Relaxed structures: Hg0.125Mg0.875S/GaAs0.1875P0.4375Sb0.375 on GaAs(110)

Each layer is strained to the substrate's lattice, and an alloy is one quasirandom cell.

Bulk GaAs0.1875P0.4375Sb0.375, strained in its (110) plane (3 As, 16 Ga, 7 P and 6 Sb atoms), relaxed in r2SCAN+rVV10:
32
Lattice="7.9917 0 0 0 11.302 0 0 0 8.164" pbc="T T T"
Ga 0.005 5.434 0.94
Ga 3.983 5.496 0.905
Ga 0.15 0.05 0.986
Ga 3.864 0.137 0.998
P 2.018 4.162 0.985
P 5.967 4.167 0.97
Sb 5.979 9.927 0.985
P 2.032 9.961 0.954
Ga 5.935 2.794 2.897
Ga 2.01 8.654 2.878
As 0.035 1.482 3.006
P 3.953 1.484 3.01
Sb 0.064 6.983 3.025
Sb 3.937 6.981 3.033
Ga 2.05 2.911 3.052
Ga 5.99 8.475 3.082
Ga 0.001 0.205 5.117
Ga 3.983 0.285 5.109
P 2.03 4.157 5.146
Sb 5.979 4.183 5.124
Sb 2.017 9.934 5.129
Ga 0.175 5.582 5.204
Sb 5.964 9.94 5.169
Ga 3.835 5.644 5.254
As 0.038 1.487 7.185
P 3.952 1.479 7.183
Ga 2.046 2.867 7.155
As 0.048 6.972 7.202
P 3.939 6.969 7.208
Ga 5.934 8.259 7.163
Ga 5.94 2.739 7.28
Ga 2.049 8.428 7.292

A superlattice of the two layers (6 As, 32 Ga, 4 Hg, 28 Mg, 14 P, 32 S and 12 Sb atoms), relaxed in r2SCAN:
128
Lattice="7.9917 0 0 0 11.302 0 0 0 32.4606" pbc="T T T"
Hg 0.012 11.295 0.792
S 2.024 4.106 0.988
S 5.937 9.686 1.039
Mg 3.997 11.201 0.953
S 5.963 4.095 1.078
Mg 0 5.487 1.097
Mg 3.993 5.567 1.052
S 2.073 9.698 1.057
S 4.002 1.216 3.025
Mg 2.009 2.615 2.98
Mg 6.001 8.292 3.047
S 0.004 1.271 3.115
Mg 5.99 2.624 3.071
S 0 6.89 3.087
S 4.005 6.901 3.079
Mg 2.001 8.287 3.061
S 2.008 4.131 4.896
S 5.989 4.065 5.049
S 5.998 9.693 5.034
Mg 0.005 11.095 5.034
Mg 4.002 11.105 5.028
Mg 4.013 5.485 5.057
Mg 7.98 5.476 5.073
S 2.005 9.698 5.055
S 7.924 1.227 6.997
Hg 2.025 2.69 7.01
Mg 2.003 8.28 7.049
Mg 5.988 8.272 7.021
S 4.079 1.164 7.054
Mg 5.982 2.678 7.059
S 0.001 6.872 7.074
S 3.993 6.859 7.063
S 5.899 9.626 9.036
S 1.999 4.108 9.14
S 5.991 4.057 9.073
Mg 4.007 5.488 9.087
Mg 7.979 5.484 9.088
S 2.074 9.634 9.077
Mg 3.991 11.129 9.092
Hg 7.978 11.11 9.12
Mg 5.984 8.289 11.046
S 3.999 1.211 11.11
Mg 2.012 2.623 11.078
Mg 5.972 2.656 11.077
S 4.001 6.881 11.097
S 7.981 6.899 11.087
Mg 2.002 8.28 11.098
S 7.98 1.28 11.208
S 1.997 4.106 12.988
S 5.988 9.706 13.018
S 5.989 4.086 13.058
Mg 0.008 5.461 13.061
Mg 3.982 5.459 13.073
S 1.999 9.691 13.096
Mg 0.007 11.099 13.148
Mg 3.984 11.12 13.14
Mg 5.99 8.227 14.948
S 4.01 1.286 15.127
S 7.979 1.287 15.101
Mg 5.992 2.699 15.066
S 0.039 6.861 15.108
S 3.953 6.867 15.105
Mg 2 8.4 15.171
Hg 1.997 2.931 15.314
P 5.986 4.25 17.041
Sb 5.984 10.017 17.033
P 2.01 10.139 17.042
Ga 4.043 5.584 17.102
Ga 7.943 5.579 17.112
Ga 0.108 0.171 17.183
Ga 3.89 0.202 17.25
P 2.004 4.383 17.263
Ga 5.94 2.986 19.027
Ga 2.003 8.856 18.967
As 0.03 1.671 19.14
Sb 0.056 7.186 19.149
Sb 3.94 7.183 19.148
P 3.96 1.671 19.159
Ga 5.99 8.683 19.204
Ga 2.045 3.085 19.26
Ga 0.007 0.372 21.237
Ga 3.981 0.463 21.247
Sb 2.023 10.1 21.25
P 2.032 4.343 21.321
Sb 5.974 4.373 21.253
Ga 0.174 5.763 21.327
Sb 5.963 10.122 21.313
Ga 3.835 5.837 21.375
As 0.036 1.663 23.3
P 3.953 1.657 23.316
Ga 2.045 3.045 23.317
As 0.048 7.159 23.326
P 3.941 7.156 23.333
Ga 5.935 8.448 23.315
Ga 5.94 2.923 23.407
Ga 2.051 8.612 23.425
Ga 0.002 5.625 25.233
Ga 3.988 5.683 25.194
Ga 0.145 0.221 25.256
Ga 3.872 0.307 25.283
P 2.018 4.356 25.291
P 5.969 4.351 25.264
P 2.032 10.14 25.255
Sb 5.981 10.087 25.335
Ga 5.937 2.971 27.187
Ga 2.006 8.839 27.189
As 0.04 1.667 27.258
P 3.951 1.67 27.277
Ga 2.05 3.102 27.347
Sb 0.07 7.154 27.336
Sb 3.931 7.16 27.327
Ga 5.992 8.638 27.456
Ga 0 0.373 29.335
Ga 3.987 0.479 29.354
Sb 5.98 4.378 29.411
Sb 2.025 10.119 29.449
P 2.033 4.35 29.45
Ga 0.169 5.78 29.539
Sb 5.959 10.132 29.539
Ga 3.847 5.84 29.558
As 0.005 1.679 31.376
Ga 2.082 2.955 31.375
P 3.957 1.549 31.458
Ga 5.884 2.87 31.516
P 3.967 7.11 31.522
Ga 5.942 8.419 31.518
Ga 2.048 8.467 31.522
As 0.026 7.109 31.56
